Relaxed structures: Ag2ZnSiTe4

In Ag2ZnSiTe4, every Zn atom was replaced by Mg, Co or Cd. Each began in the structure of Ag2ZnSiTe4, and the atoms and the lattice relaxed within its symmetry.

Ag2MgSiTe4 (I-4), relaxed in HSE06 (VASP):
{"group": "I-4", "cell": {"a": 6.385, "c": 12.3}, "sites": [["Ag", "2a", 0, 0, 0], ["Ag", "2d", 0, 0.5, 0.75], ["Mg", "2b", 0, 0, 0.5], ["Si", "2c", 0, 0.5, 0.25], ["Te", "8g", 0.2288, 0.729, 0.1319]]}

Ag2CoSiTe4 (I-4), spin-polarized, not the ground state, relaxed in PBEsol (VASP):
{"group": "I-4", "cell": {"a": 6.138, "c": 11.749}, "sites": [["Ag", "2a", 0, 0, 0], ["Ag", "2d", 0, 0.5, 0.75], ["Co", "2b", 0, 0, 0.5], ["Si", "2c", 0, 0.5, 0.25], ["Te", "8g", 0.2208, 0.2455, 0.3791]]}

Ag2CoSiTe4 (I-4), spin-polarized, not the ground state, relaxed in r2SCAN (VASP):
{"group": "I-4", "cell": {"a": 6.274, "c": 11.856}, "sites": [["Ag", "2a", 0, 0, 0], ["Ag", "2d", 0, 0.5, 0.75], ["Co", "2b", 0, 0, 0.5], ["Si", "2c", 0, 0.5, 0.25], ["Te", "8g", 0.2193, 0.2545, 0.3755]]}

Ag2CdSiTe4 (I-4), relaxed in HSE06 (VASP):
{"group": "I-4", "cell": {"a": 6.411, "c": 12.356}, "sites": [["Ag", "2a", 0, 0, 0], ["Ag", "2d", 0, 0.5, 0.75], ["Cd", "2b", 0, 0, 0.5], ["Si", "2c", 0, 0.5, 0.25], ["Te", "8g", 0.2259, 0.7327, 0.1334]]}

Ag2CdSiTe4 (I-4), relaxed in PBEsol (VASP):
{"group": "I-4", "cell": {"a": 6.304, "c": 12.303}, "sites": [["Ag", "2a", 0, 0, 0], ["Ag", "2d", 0, 0.5, 0.75], ["Cd", "2b", 0, 0, 0.5], ["Si", "2c", 0, 0.5, 0.25], ["Te", "8g", 0.2293, 0.7402, 0.1324]]}

Ag2CdSiTe4 (I-4), relaxed in r2SCAN (VASP):
{"group": "I-4", "cell": {"a": 6.399, "c": 12.341}, "sites": [["Ag", "2a", 0, 0, 0], ["Ag", "2d", 0, 0.5, 0.75], ["Cd", "2b", 0, 0, 0.5], ["Si", "2c", 0, 0.5, 0.25], ["Te", "8g", 0.2268, 0.7353, 0.133]]}

Ag2CdSiTe4 (I-4), held on the lattice of Ag2ZnSiTe4, relaxed in HSE06 (VASP):
{"group": "I-4", "cell": {"a": 6.343, "c": 11.956}, "sites": [["Ag", "2a", 0, 0, 0], ["Ag", "2d", 0, 0.5, 0.75], ["Cd", "2b", 0, 0, 0.5], ["Si", "2c", 0, 0.5, 0.25], ["Te", "8g", 0.227, 0.7346, 0.1329]]}

Ag2CdSiTe4 (I-4), held on the lattice of Ag2ZnSiTe4, relaxed in PBEsol (VASP):
{"group": "I-4", "cell": {"a": 6.234, "c": 11.925}, "sites": [["Ag", "2a", 0, 0, 0], ["Ag", "2d", 0, 0.5, 0.75], ["Cd", "2b", 0, 0, 0.5], ["Si", "2c", 0, 0.5, 0.25], ["Te", "8g", 0.2304, 0.741, 0.132]]}

Ag2CdSiTe4 (I-4), held on the lattice of Ag2ZnSiTe4, relaxed in r2SCAN (VASP):
{"group": "I-4", "cell": {"a": 6.328, "c": 11.923}, "sites": [["Ag", "2a", 0, 0, 0], ["Ag", "2d", 0, 0.5, 0.75], ["Cd", "2b", 0, 0, 0.5], ["Si", "2c", 0, 0.5, 0.25], ["Te", "8g", 0.228, 0.7368, 0.1326]]}
